Relaxed structures: amorphous SiO2/HfO2 with an oxide layer of 50% Cs and 50% Na

Each slab has the added oxide between SiO2 below and HfO2 above. Learned potentials melted, quenched and relaxed it. DFT then relaxed only its middle, for up to 12 steps.

A slab (Cs4Hf24Na4O100Si24), relaxed in r2SCAN:
156
Lattice="10.5 0 0 0 10.5 0 0 0 29" pbc="T T F"
O 6.418 1.572 5.193
O 6.151 4.342 5.218
O 4.098 6.416 5.194
O 1.29 6.825 5.238
O 9.166 7.465 5.338
O 8.534 3.008 5.365
O 7.341 9.453 5.499
O 0.769 2.7 5.764
Si 6.956 3.012 5.762
O 10.021 4.987 5.827
Si 5.498 5.743 5.826
O 6.619 6.899 5.77
O 4.811 10.078 5.758
Si 2.75 7.057 5.933
Si 6.309 0.128 5.952
Si 10.364 6.546 5.968
Si 7.791 7.989 6.052
O 2.642 0.963 6.223
Si 9.867 3.431 6.173
O 2.774 8.665 6.164
Si 3.431 10.082 6.586
Si 2.055 2.389 6.721
O 3.116 3.634 6.741
O 5.06 5.32 7.332
O 2.64 6.227 7.326
O 6.863 2.955 7.395
O 6.517 0.387 7.537
O 10.346 6.828 7.579
O 9.66 3.035 7.748
Si 3.524 4.917 7.685
O 8.091 8.083 7.66
O 3.594 10.123 8.193
O 1.585 2.335 8.279
Si 6.589 1.735 8.422
Na 5.672 7.43 8.418
Si 9.029 7.041 8.499
O 8.13 5.674 8.673
Si 0.218 2.877 9.025
O 5.115 1.93 9.068
O 3.536 4.66 9.239
O 7.654 1.491 9.566
O 0.232 4.39 9.668
O 9.709 7.854 9.727
Si 3.372 9.533 9.726
O 4.703 8.642 10.04
O 1.966 8.718 10.143
O 6.089 4.601 10.18
Si 7.319 5.647 10.179
O 0.017 1.874 10.322
O 6.769 7.17 10.42
O 3.549 0.432 10.578
Si 4.607 1.692 10.593
Si 4.436 4.588 10.636
O 7.108 9.737 10.688
Si 0.466 8.063 10.777
Si 7.294 0.824 11.048
O 3.997 3.065 11.133
Si 10.207 5.042 11.085
O 8.592 5.354 11.142
Si 6.061 8.539 11.151
O 0.551 6.455 11.316
O 5.816 1.274 11.555
O 4.121 5.716 11.628
O 8.23 1.895 11.842
Si 9.816 2.19 11.849
O 0.086 9.184 11.838
O 10.268 3.763 12.132
Na 1.943 0.64 12.312
Na 3.495 7.545 12.506
O 5.533 8.46 12.604
O 10.308 1.112 12.932
O 8.245 9.879 13.244
Si 9.796 9.977 13.228
Cs 2.426 4.794 14.021
O 2.057 1.852 14.254
O 0.26 9.495 14.401
O 2.744 7.645 14.453
Cs 7.287 7.024 14.63
Cs 6.579 1.568 14.765
Na 4.556 8.955 14.923
Si 3.127 1.725 15.426
O 3.96 0.283 15.46
O 4.109 3.065 15.47
Hf 1.228 8.163 15.542
O 10.468 6.659 15.793
Cs 9.798 3.469 15.863
O 5.26 8.696 17.044
O 0.249 1.333 17.149
O 2.763 1.795 17.108
O 5.398 5.344 17.097
O 8.009 1.388 17.186
O 8.205 5.538 17.177
O 2.705 8.498 17.212
O 8.135 8.731 17.236
O 0.174 8.908 17.231
O 2.837 5.316 17.263
O 5.317 1.76 17.413
Hf 4.26 3.608 17.491
Hf 9.386 7.105 17.543
Hf 4.275 0.022 17.577
Hf 9.42 0.015 17.729
Hf 4.224 6.953 17.688
O 0.506 3.632 18.526
Hf 1.401 1.778 18.71
O 0.494 6.853 18.739
Hf 6.89 1.834 18.799
Hf 6.984 5.19 18.757
Hf 6.798 8.733 18.814
O 5.69 3.608 18.925
Hf 1.65 5.159 18.886
Hf 1.514 8.784 18.872
O 5.715 6.998 19.016
O 5.703 10.413 19
O 2.919 10.456 19.128
O 2.986 3.468 19.218
O 0.37 10.479 19.244
O 8.129 3.498 19.297
O 2.998 7.039 19.312
O 8.254 7.049 19.301
O 8.191 10.46 19.335
O 1.794 1.749 20.932
O 7.044 1.749 20.935
O 7.044 5.25 20.934
O 1.794 5.251 20.932
O 1.795 8.749 20.932
O 7.044 8.747 20.934
O 4.323 1.748 21.13
O 9.571 1.746 21.134
O 4.323 5.247 21.129
O 9.572 5.245 21.133
O 4.322 8.748 21.128
O 9.572 8.746 21.131
Hf 3.211 -0.001 21.416
Hf 3.211 3.499 21.415
Hf 8.46 3.495 21.42
Hf 3.21 6.998 21.414
Hf 8.46 6.995 21.419
Hf 8.461 10.494 21.419
Hf 0.547 1.745 22.519
Hf 5.796 1.747 22.52
Hf 0.548 5.245 22.519
Hf 5.797 5.247 22.52
Hf 0.549 8.744 22.518
Hf 5.796 8.747 22.518
O 1.843 3.497 22.887
O 4.652 3.499 22.943
O 7.092 3.499 22.893
O 9.902 3.496 22.947
O 1.844 6.998 22.89
O 4.652 6.998 22.941
O 7.093 6.998 22.894
O 9.904 6.995 22.944
O 1.844 10.497 22.889
O 4.651 10.498 22.941
O 7.093 10.496 22.892
O 9.902 10.494 22.945

A slab (Cs4Hf24Na4O100Si24), relaxed in r2SCAN:
156
Lattice="10.5 0 0 0 10.5 0 0 0 29" pbc="T T F"
O 5.259 4.156 5.244
O 2.559 4.74 5.174
O 4.433 6.752 5.188
O 10.474 4.151 5.511
Si 4.066 5.213 5.622
O 2.59 8.597 5.621
O 5.955 1.586 5.729
O 5.133 9.379 5.684
O 7.864 3.404 5.922
O 10.284 9.016 5.899
Si 4.122 8.143 6.027
Si 6.244 3.152 6.108
Si 1.242 4.993 6.126
O 0.971 6.608 6.157
O 7.634 10.082 6.185
Si 6.064 0.06 6.342
Si 1.165 8.214 6.328
Si 9.262 3.897 6.586
Si 8.955 9.348 6.824
O 3.843 5.244 7.221
O 9.126 5.378 7.228
O 8.441 7.936 7.398
O 4.256 7.725 7.625
O 5.896 3.523 7.654
O 1.379 4.453 7.677
O 5.434 0.229 7.842
O 9.848 2.943 7.8
O 1.408 8.662 7.861
O 6.817 6.023 8.002
O 9.446 10.3 8.038
Si 8.358 6.497 8.078
Si 3.867 6.323 8.415
Si 6.134 4.733 8.715
Si 0.545 3.571 8.775
Na 6.212 8.156 9.011
O 7.438 1.165 9.074
O 2.514 6.631 9.19
Si 5.877 0.807 9.338
Si 1.789 8.099 9.342
Si 8.814 0.397 9.396
O 4.852 5.467 9.421
O 1.62 2.708 9.612
O 7.406 4.246 9.614
O 8.756 6.512 9.623
O 10.131 4.349 9.915
O 5.126 2.051 10.026
O 2.88 9.071 10.027
O 9.75 1.422 10.212
Si 8.694 5.018 10.31
O 0.555 7.926 10.34
O 5.778 9.996 10.262
O 8.539 9.619 10.361
O 5.732 7.536 11.118
O 2.544 0.786 11.23
Si 2.049 2.311 11.15
Si 2.84 9.737 11.521
O 3.356 3.187 11.598
Si 5.703 9.031 11.6
Si 4.93 2.511 11.659
Si 9.685 1.779 11.813
Na 4.503 5.765 11.77
O 5.948 3.817 11.883
O 8.303 5.156 11.854
Si 0.624 7.826 12.01
Si 8.618 9.509 11.985
O 0.684 2.397 12.102
O 8.451 2.702 12.238
O 4.234 9.374 12.269
O 9.573 8.283 12.438
O 1.605 9.139 12.385
O 7.074 9.368 12.516
O 9.376 0.351 12.553
O 1.195 6.516 12.622
O 5.165 1.401 12.705
Si 7.431 3.961 12.654
O 7.305 4.315 14.165
Na 2.331 6.999 14.696
Cs 7.999 7.166 14.743
Cs 0.058 4.523 14.884
Cs 4.915 10.089 15.099
Cs 0.478 10.082 15.249
O 4.335 7.001 15.615
Na 5.608 4.879 15.672
O 0.379 7.306 15.654
O 2.393 8.565 17.32
O 5.781 3.293 17.442
O 2.343 0.812 17.532
O 9.369 0.831 17.541
O 2.327 3.276 17.503
O 9.399 3.275 17.49
O 2.301 6.023 17.49
Hf 4.097 7.286 17.528
O 6 8.554 17.457
O 9.156 8.582 17.468
O 5.837 0.839 17.571
O 6.025 6.016 17.571
O 9.223 6.043 17.561
Hf 0.575 7.316 17.577
Hf 7.601 2.105 17.944
Hf 0.608 2.117 18.042
Hf 4.071 2.119 18.007
Hf 7.595 7.376 18.083
Hf 2.336 4.76 19.045
Hf 2.372 9.838 18.977
Hf 5.831 9.893 19.046
Hf 9.347 9.908 19.038
Hf 5.823 4.701 19.069
Hf 9.366 4.713 19.06
O 0.591 8.822 19.1
O 4.121 8.798 19.15
O 7.584 3.542 19.289
O 0.604 3.537 19.397
O 4.083 3.528 19.372
O 4.109 6.037 19.409
O 0.589 0.807 19.539
O 4.092 0.809 19.524
O 7.612 0.842 19.494
O 0.576 6.04 19.459
O 7.586 8.807 19.488
O 7.604 6.03 19.599
O 2.345 4.904 21.192
O 5.846 4.905 21.192
O 9.347 4.904 21.19
O 2.346 10.153 21.193
O 5.845 10.154 21.193
O 9.348 10.153 21.194
O 2.346 2.179 21.385
O 5.846 2.179 21.387
O 9.344 2.18 21.385
O 2.345 7.431 21.383
O 5.846 7.431 21.387
O 9.345 7.43 21.385
Hf 0.594 1.064 21.675
Hf 4.095 1.064 21.676
Hf 7.595 1.065 21.676
Hf 0.595 6.315 21.674
Hf 4.095 6.316 21.674
Hf 7.595 6.316 21.674
Hf 2.346 3.65 22.774
Hf 5.846 3.651 22.775
Hf 9.345 3.651 22.775
Hf 2.346 8.9 22.776
Hf 5.846 8.901 22.776
Hf 9.347 8.9 22.776
O 0.595 4.945 23.148
O 4.095 4.945 23.148
O 7.597 4.944 23.148
O 0.595 2.503 23.198
O 4.096 2.503 23.201
O 7.595 2.503 23.203
O 0.596 7.752 23.199
O 4.095 7.753 23.2
O 7.596 7.752 23.202
O 0.596 10.195 23.15
O 4.096 10.194 23.151
O 7.595 10.193 23.15

A slab (Cs4Hf24Na4O100Si24), relaxed in r2SCAN:
156
Lattice="10.5 0 0 0 10.5 0 0 0 29" pbc="T T F"
O 8.712 0.802 5.137
O 3.571 0.845 5.304
O 0.924 1.578 5.252
O 3.072 6.178 5.293
O 9.361 3.34 5.379
O 2.744 3.464 5.393
O 6.132 10.405 5.535
O 8.337 8.736 5.579
Si 9.87 1.815 5.717
O 0.664 5.128 5.7
Si 2.43 1.911 5.821
O 8.807 6.131 5.788
O 4.128 8.732 5.763
Si 2.249 4.91 5.941
Si 7.721 10.218 5.881
Si 9.651 4.77 6.123
Si 4.583 10.281 6.062
Si 3.612 7.319 6.349
Si 8.448 7.494 6.619
O 4.711 6.505 7.227
O 9.931 1.533 7.32
O 7.008 7.413 7.313
O 2.51 1.845 7.448
O 2.352 7.602 7.359
O 7.852 10.403 7.493
O 2.392 4.998 7.566
O 4.439 0.126 7.665
O 9.295 4.494 7.695
O 9.434 7.773 7.897
O 7.606 2.42 7.989
Na 1.418 10.058 8.05
O 6.715 4.896 8.077
Si 6.062 6.389 8.088
Si 8.604 1.15 8.174
Si 7.96 3.932 8.448
Si 2.115 6.365 8.398
Si 3.667 1.329 8.467
O 4.771 2.489 8.843
O 0.693 6.525 9.123
Si 10.045 7.643 9.356
O 0.107 9.152 9.546
O 3.176 6.423 9.62
O 5.719 6.933 9.589
O 8.83 0.704 9.673
O 3.133 0.596 9.821
O 8.347 4.042 10.008
O 2.843 3.461 10.203
O 0.76 0.912 10.262
O 5.13 4.612 10.302
Si 4.476 3.135 10.35
Si 4.561 6.106 10.413
O 8.937 7.336 10.489
Si 10.014 10.408 10.472
O 0.31 3.757 10.93
Si 2.116 0.732 11.132
Si 1.816 3.578 11.447
Si 9.243 3.954 11.403
O 4.894 2.237 11.552
Cs 6.658 10.453 11.802
O 0.545 7.515 11.852
O 2.181 9.803 11.947
O 9.62 10.001 11.898
O 4.363 6.413 11.981
Si 9.491 7.02 12.018
O 2.022 2.04 12.128
O 9.235 5.44 12.175
O 2.19 4.887 12.326
O 8.741 2.844 12.376
Si 1.454 8.53 12.755
Si 3.178 5.985 13.067
O 8.873 7.772 13.329
Na 10.111 1.461 13.421
O 2.551 7.489 13.357
Cs 6.342 3.342 13.863
O 0.573 9.15 13.955
O 8.549 10.417 14.21
Si 9.429 9.055 14.267
O 3.659 5.252 14.38
Cs 3.635 10.354 15.595
O 10.3 1.618 15.728
Cs 8.923 5.636 15.818
O 9.365 8.833 15.872
O 2.525 2.628 16.111
Hf 3.528 4.339 16.229
Hf 8.863 0.418 16.257
O 5.593 4.841 16.27
O 7.141 1.308 16.727
O 2.048 5.344 16.958
Hf 1.052 1.93 17.431
O 9.986 0.355 17.937
Na 0.76 8.852 17.864
O 4.533 3.421 18.024
O 10.036 3.505 17.993
O 4.604 6.774 18.039
O 5.019 0.059 18.148
O 2.252 0.544 18.169
Hf 5.931 5.24 18.183
O 10.35 6.791 18.186
Na 6.093 8.515 18.249
Hf 6.097 1.788 18.394
O 7.508 6.365 18.484
Hf 0.848 5.076 18.556
O 7.13 3.626 18.735
O 1.846 3.163 18.874
O 8.054 8.929 18.966
O 2.52 8.619 19.186
Hf 3.614 10.311 19.537
O 7.6 1.353 19.619
Hf 8.986 7.188 19.557
Hf 8.881 3.249 19.675
Hf 3.611 7.102 19.704
Hf 9.091 10.419 19.731
Hf 3.526 3.617 19.783
O 2.341 5.456 19.832
O 4.594 1.782 20.11
O 9.844 5.112 20.14
O 4.925 5.152 20.129
O 10.12 1.745 20.23
O 4.847 8.709 20.228
O 10.21 8.765 20.25
O 3.635 3.458 21.828
O 8.89 3.477 21.827
O 3.641 6.948 21.834
O 8.893 6.976 21.826
O 3.635 10.471 21.837
O 8.887 10.465 21.835
O 0.912 3.47 22.029
O 6.164 3.467 22.015
O 0.92 6.97 22.026
O 6.166 6.964 22.017
O 0.913 10.467 22.042
O 6.159 10.469 22.031
Hf 5.043 1.719 22.317
Hf 10.301 1.72 22.32
Hf 5.045 5.214 22.312
Hf 10.3 5.222 22.313
Hf 5.052 8.713 22.315
Hf 10.3 8.717 22.325
Hf 2.384 3.466 23.416
Hf 7.629 3.472 23.408
Hf 2.384 6.961 23.419
Hf 7.634 6.967 23.408
Hf 2.385 10.465 23.425
Hf 7.632 10.469 23.416
O 1.233 1.72 23.85
O 3.674 1.718 23.794
O 6.481 1.725 23.841
O 8.92 1.726 23.782
O 1.231 5.22 23.846
O 3.674 5.205 23.788
O 6.479 5.218 23.837
O 8.921 5.226 23.779
O 3.676 8.709 23.782
O 6.485 8.715 23.839
O 8.924 8.718 23.791
O 1.236 8.712 23.855

A slab (Cs4Hf24Na4O100Si24), relaxed in r2SCAN:
156
Lattice="10.5 0 0 0 10.5 0 0 0 29" pbc="T T F"
O 4.519 5.859 5.051
O 6.736 7.377 5.19
O 4.384 8.617 5.152
O 4.951 3.143 5.385
O 8.844 5.83 5.528
O 5.227 0.574 5.587
Si 5.155 7.275 5.574
O 8.979 3.137 5.727
O 2.621 10.382 5.839
O 0.638 4.596 5.984
Si 4.517 4.554 6.042
Si 8.043 7.101 6.124
Si 4.161 9.939 6.059
O 8.569 0.456 6.233
Si 9.541 4.578 6.243
O 9.036 8.365 6.186
O 1.422 2.11 6.294
Si 5.426 1.963 6.402
Si 8.461 1.982 6.749
O 3.075 4.313 6.735
Si 1.624 3.633 6.849
Si 1.598 0.597 6.875
O 6.899 2.22 6.968
Si 9.264 9.726 7.023
O 5.689 4.797 7.149
O 0.322 10.137 7.068
O 5.017 7.252 7.2
O 7.51 6.721 7.622
O 4.37 9.854 7.698
O 4.508 1.939 7.756
O 9.303 4.631 7.877
Si 6.006 6.187 7.921
O 9.339 2.092 8.13
O 2.257 0.732 8.354
O 1.1 3.578 8.402
Si 3.866 0.668 8.54
O 8.564 9.489 8.49
Si 10.008 3.449 8.762
O 5.628 6.088 9.461
O 0.151 8.087 9.471
Na 9.644 6.154 9.715
Si 9.371 8.937 9.823
O 4.042 0.821 10.124
Na 2.25 8.552 10.099
O 9.989 3.451 10.362
O 8.203 8.061 10.556
O 9.717 10.234 10.769
O 2.033 2.602 11.039
Si 5.313 6.557 10.979
O 4.612 8.062 11.205
O 1.861 0.037 11.287
Si 3 1.269 11.396
Si 0.554 2.981 11.596
O 4.06 5.836 11.746
O 6.659 6.421 11.818
Si 0.347 0.057 11.88
O 9.154 6.087 11.88
Si 8.021 7.304 12.02
Cs 6.566 0.25 12.066
O 0.019 1.606 12.321
O 2.179 7.766 12.337
Si 3.759 7.332 12.524
O 0.503 4.272 12.561
O 3.826 1.378 12.702
O 0.281 9.421 13.063
Si 9.907 5.381 13.151
O 8.066 8.278 13.239
Si 1.074 8.039 13.521
O 0.28 6.643 13.718
O 4.299 7.416 13.963
O 8.911 4.713 14.163
Na 9.019 10.027 14.796
O 8.274 1.665 14.915
O 1.709 8.245 14.965
Cs 2.712 5.171 15.145
Cs 5.24 1.532 15.461
Hf 8.598 3.348 15.714
Cs 6.646 7.159 15.679
O 0.009 3.702 16.33
O 6.856 4.167 16.258
Si 1.649 9.127 16.331
O 0.21 9.902 16.346
Na 1.116 1.623 16.407
O 2.979 10.047 16.393
O 1.672 8.21 17.718
O 8.525 2.842 17.909
O 1.73 5.498 18.01
O 8.97 8.076 17.971
O 4.762 8.171 17.966
O 4.959 3.001 18.093
O 8.7 5.357 18.095
O 4.996 5.507 18.052
O 1.812 2.927 18.188
Hf 6.799 4.426 18.244
O 8.215 0.045 18.348
O 5.493 0.13 18.347
Hf 10.498 4.341 18.257
Hf 3.524 9.707 18.396
Hf 10.152 9.658 18.417
O 1.561 0.093 18.462
Hf 3.374 4.383 18.608
Si 6.848 10.093 19.118
Hf 8.738 6.914 19.504
Hf 1.639 7.05 19.54
Hf 5.054 7.043 19.519
O 6.859 6.081 19.62
Hf 1.588 1.648 19.713
Hf 5.122 1.86 19.713
Hf 8.591 1.888 19.658
O 3.476 0.722 19.822
O 10.191 0.698 19.831
O 10.489 5.904 19.786
O 3.336 5.925 19.947
O 6.8 8.669 19.898
O 10.323 3.198 20.003
O 6.862 3.283 20.022
O 3.26 8.488 20.041
O 10.493 8.461 20.036
O 3.434 3.21 20.201
O 6.872 0.766 20.262
O 1.621 7.379 21.733
O 5.114 7.374 21.737
O 8.613 7.376 21.734
O 1.625 2.123 21.758
O 5.117 2.121 21.759
O 8.611 2.12 21.759
O 1.621 4.649 21.943
O 8.617 4.646 21.948
O 1.623 9.906 21.931
O 5.126 9.904 21.934
O 8.621 9.904 21.932
O 5.117 4.647 21.953
Hf 3.368 3.531 22.245
Hf 6.866 3.533 22.246
Hf 10.37 3.535 22.24
Hf 3.373 8.787 22.213
Hf 6.871 8.786 22.215
Hf 10.372 8.789 22.211
Hf 1.624 0.865 23.335
Hf 5.124 0.865 23.338
Hf 8.622 0.865 23.337
Hf 1.62 6.127 23.322
Hf 5.117 6.127 23.329
Hf 8.618 6.127 23.324
O 3.37 2.159 23.719
O 6.866 2.161 23.72
O 10.371 2.16 23.71
O 3.366 7.419 23.69
O 6.866 7.419 23.692
O 10.368 7.419 23.683
O 3.375 10.215 23.749
O 10.373 10.217 23.749
O 3.365 4.977 23.765
O 6.869 4.98 23.763
O 10.371 4.979 23.758
O 6.875 10.216 23.754

A slab (Cs4Hf24Na4O100Si24), relaxed in r2SCAN:
156
Lattice="10.5 0 0 0 10.5 0 0 0 29" pbc="T T F"
O 7.79 6.24 5.147
O 10.41 6.859 5.137
O 4.939 6.402 5.199
O 6.233 4.165 5.372
O 9.533 4.225 5.477
O 2.525 7.428 5.522
O 0.733 9.463 5.508
O 2.498 0.951 5.687
Si 6.339 5.727 5.702
Si 9.263 5.832 5.729
O 10.414 1.648 5.793
O 7.831 2.153 5.769
O 5.089 1.95 5.931
Si 0.988 7.881 5.857
Si 1.001 0.464 6.135
Si 6.422 2.822 6.239
Si 9.294 2.764 6.203
Si 3.802 6.824 6.314
Si 3.625 1.691 6.598
O 2.949 3.075 7.085
O 3.467 5.588 7.347
O 6.349 5.993 7.309
O 4.55 7.909 7.279
O 9.305 6.053 7.354
O 0.857 7.606 7.46
O 0.977 0.293 7.741
O 1.061 4.887 7.696
O 3.947 0.714 7.832
O 9.174 3.035 7.826
O 6.599 3.22 7.826
O 7.126 8.416 7.784
Si 2.572 4.368 7.959
Si 5.906 7.375 8.014
Si 0.24 6.236 8.089
O 9.079 9.995 8.472
O 6.504 0.295 8.577
Si 7.905 3.385 8.804
Si 7.565 9.588 8.803
Si 0.083 0.053 9.074
Si 4.967 0.615 9.059
O 2.948 4.004 9.502
O 8.159 4.839 9.512
O 5.567 7.213 9.605
O 4.893 2.117 9.7
O 0.313 6.202 9.713
O 1.234 9.682 9.912
O 7.664 2.331 9.987
O 4.176 10.064 10.035
O 10.217 1.232 10.103
O 7.305 9.086 10.333
Si 3.537 2.705 10.358
O 2.522 1.459 10.508
Si 2.631 10.292 10.697
Na 3.746 5.868 10.821
O 0.365 3.585 10.92
Si 6.343 7.886 10.936
Si 0.481 5.204 11.095
Si 8.119 5.332 11.07
O 7.429 6.735 11.317
Si 10.429 2.066 11.529
Na 1.098 8.028 11.498
Si 7.497 2.573 11.574
O 3.996 3.429 11.734
O 7.313 4.169 11.826
O 9.55 5.564 11.82
O 1.723 5.809 11.878
O 2.625 9.549 12.079
O 6.173 1.882 12.198
O 8.893 2.117 12.217
O 5.442 8.131 12.196
O 0.799 1.521 12.7
Si 4.951 2.757 12.932
Na 4.558 10.159 13.087
O 5.638 3.989 13.739
O 4.146 1.84 13.941
Cs 3.871 6.647 14.373
Cs 1.765 3.286 14.485
Cs 7.975 6.769 14.56
O 6.529 1.292 15.307
Na 8.799 1.028 15.384
Hf 5.994 3.227 15.562
O 7.516 9.428 15.835
O 4.768 9.644 15.878
O 7.67 4.128 15.99
Si 6.215 10.37 16
O 4.475 4.313 16.185
Cs 1.005 9.551 16.191
O 9.268 0.24 17.488
O 2.895 8.013 17.647
O 6.23 0.14 17.651
O 9.438 7.932 17.663
O 2.494 2.675 17.836
O 9.801 2.745 17.787
O 6.083 2.927 17.779
O 9.79 5.25 17.772
O 2.459 5.265 17.827
O 6.172 7.963 17.815
Hf 8.163 3.958 17.934
Hf 4.487 9.097 17.943
Hf 8.014 9.273 17.989
Hf 4.099 3.987 18.081
Hf 0.87 4.099 18.355
O 4.16 0.254 19.045
O 0.956 0.292 19.105
O 7.664 5.506 19.086
Hf 9.658 1.238 19.209
O 4.577 5.559 19.201
Hf 9.7 6.782 19.248
Hf 6.185 1.472 19.295
Hf 2.541 6.809 19.272
Hf 2.521 1.377 19.409
Hf 6.172 6.76 19.418
O 7.842 0.19 19.585
O 7.882 2.736 19.666
O 0.87 5.495 19.744
O 4.406 2.727 19.791
O 0.895 7.952 19.761
O 7.939 7.999 19.807
O 4.387 8.06 19.8
O 0.863 2.753 19.873
O 2.64 1.593 21.449
O 6.138 1.592 21.449
O 9.638 1.592 21.451
O 2.636 6.842 21.451
O 6.139 6.843 21.453
O 9.638 6.843 21.453
O 2.642 4.118 21.643
O 6.138 4.117 21.646
O 9.639 4.116 21.649
O 2.64 9.368 21.645
O 6.141 9.367 21.645
O 9.638 9.367 21.65
Hf 0.89 3.004 21.934
Hf 4.389 3.003 21.934
Hf 7.888 3.004 21.934
Hf 0.889 8.253 21.937
Hf 4.389 8.255 21.934
Hf 7.889 8.253 21.939
Hf 2.64 0.34 23.032
Hf 6.14 0.338 23.033
Hf 9.639 0.339 23.034
Hf 2.641 5.588 23.033
Hf 6.139 5.588 23.035
Hf 9.64 5.588 23.035
O 0.89 1.63 23.404
O 4.389 1.632 23.406
O 7.885 1.63 23.405
O 0.889 6.878 23.407
O 4.385 6.882 23.404
O 7.888 6.881 23.41
O 0.892 4.439 23.459
O 4.39 4.441 23.462
O 7.888 4.442 23.459
O 0.89 9.691 23.46
O 4.39 9.692 23.459
O 7.888 9.691 23.464

A slab (Cs4Hf24Na4O100Si24), relaxed in r2SCAN:
156
Lattice="10.5 0 0 0 10.5 0 0 0 29" pbc="T T F"
O 8.519 3.264 5.144
O 7.074 5.351 5.073
O 4.987 6.878 5.233
O 9.658 9.838 5.265
O 0.181 1.954 5.412
O 0.359 4.674 5.425
O 10.15 7.222 5.436
O 5.812 2.971 5.511
O 3.707 4.437 5.548
O 2.232 6.563 5.503
O 7.643 7.976 5.514
Si 7.146 3.866 5.742
Si 6.57 6.749 5.723
Si 9.993 3.36 5.835
Si 3.713 6.039 5.896
Si 9.18 8.419 5.94
Si 0.732 6.16 6.004
Si 0.029 0.477 6.064
O 3.584 1.677 6.156
Si 4.358 3.107 6.245
O 1.559 10.446 6.272
Si 2.772 0.63 7.115
O 6.54 6.491 7.312
O 9.819 3.483 7.447
O 7.267 3.893 7.366
O 9.779 0.637 7.509
O 3.912 6.239 7.5
O 0.684 6.24 7.634
O 9.44 8.628 7.559
O 3.672 9.899 7.716
O 4.418 3.445 7.815
O 2.139 1.494 8.343
Si 8.556 4.02 8.321
Si 5.299 6.483 8.324
O 8.817 5.601 8.644
Si 9.726 9.904 8.585
O 5.237 8.008 8.913
Si 10.303 6.202 8.986
Si 4.161 9.212 9.125
Na 6.735 1.139 9.44
Si 4.46 3.903 9.397
O 5.457 5.232 9.367
O 0.597 10.154 9.456
O 8.379 3.055 9.635
O 8.479 10.104 9.569
Si 1.373 1.081 9.692
O 10.215 7.607 9.817
O 4.781 0 9.897
O 0.447 5.154 10.031
O 2.97 8.574 9.995
O 0.344 2.247 10.059
O 4.931 2.505 10.154
O 3.18 4.368 10.254
O 2.543 1.054 10.789
Si 4.167 1.196 10.845
Si 9.458 2.553 10.8
Si 8.333 10.204 11.247
Si 10.326 7.853 11.45
O 8.97 1.226 11.55
Si 0.175 5.019 11.633
Si 2.884 8.09 11.564
O 6.847 10.2 11.623
O 3.367 6.56 11.684
O 9.641 3.772 11.854
Si 3.157 4.925 11.854
O 1.309 8.223 11.935
O 9.32 9.038 11.85
O 9.944 6.403 12.119
O 1.574 4.753 12.346
O 4.48 1.101 12.395
O 3.791 9.046 12.466
O 4.122 4.196 12.834
Cs 6.43 7.445 13.345
Si 4.215 10.323 13.441
Cs 6.846 2.298 13.751
O 5.561 10.127 14.269
O 3.111 0.194 14.535
Na 3.466 2.713 14.627
O 7.79 7.574 15.761
O 4.73 8.173 16.031
O 5.27 1.771 16.169
Cs 10.212 6.029 16.159
Cs 0.328 9.886 16.186
Hf 4.6 10.215 16.205
Na 3.595 6.253 16.851
Hf 6.465 7.717 17.084
Na 7.29 2.594 17.257
O 3.017 3.924 17.331
O 3.233 0.606 17.421
O 9.114 3.813 17.402
O 5.695 5.962 17.603
O 5.974 9.668 17.649
Hf 4.237 2.403 17.836
O 0.292 1.251 18.413
O 1.954 9.123 18.481
O 2.112 6.226 18.565
O 9.179 9.305 18.638
O 9.13 6.223 18.743
O 5.594 3.612 18.803
O 5.458 1.133 19.131
Hf 9.102 4.289 19.215
Hf 2.042 0.504 19.278
Hf 2.281 4.347 19.256
O 6.889 7.678 19.328
O 2.9 2.373 19.428
O 8.153 2.297 19.524
Hf 9.35 0.541 19.585
Hf 5.629 5.915 19.571
Hf 5.607 9.467 19.641
O 4.425 7.635 19.651
Hf 2.294 7.759 19.799
Hf 9.087 7.758 19.897
O 0.439 4.322 20.087
Hf 6.31 2.458 20.233
O 7.291 4.75 20.303
O 3.902 4.967 20.291
O 3.747 10.049 20.315
O 0.425 7.647 20.424
O 7.39 10.209 20.364
O 0.481 10.333 20.43
O 2.162 1.05 21.924
O 5.667 1.047 21.923
O 9.164 1.05 21.927
O 2.161 6.301 21.925
O 5.666 6.297 21.921
O 9.167 6.298 21.921
O 2.165 3.771 22.12
O 5.665 3.77 22.113
O 9.166 3.77 22.122
O 2.164 9.023 22.122
O 5.666 9.019 22.116
O 9.164 9.021 22.117
Hf 0.415 4.886 22.409
Hf 3.915 4.885 22.405
Hf 7.415 4.884 22.403
Hf 0.413 10.137 22.409
Hf 3.915 10.134 22.406
Hf 7.415 10.136 22.407
Hf 2.165 2.298 23.509
Hf 5.665 2.299 23.506
Hf 9.164 2.299 23.513
Hf 2.164 7.549 23.51
Hf 5.665 7.547 23.506
Hf 9.164 7.548 23.507
O 0.414 1.004 23.884
O 3.914 1.002 23.878
O 7.415 1.004 23.883
O 0.415 3.447 23.936
O 3.916 3.444 23.932
O 7.411 3.447 23.933
O 0.412 6.254 23.883
O 3.917 6.251 23.879
O 7.416 6.253 23.876
O 0.412 8.696 23.934
O 3.916 8.693 23.933
O 7.413 8.695 23.934
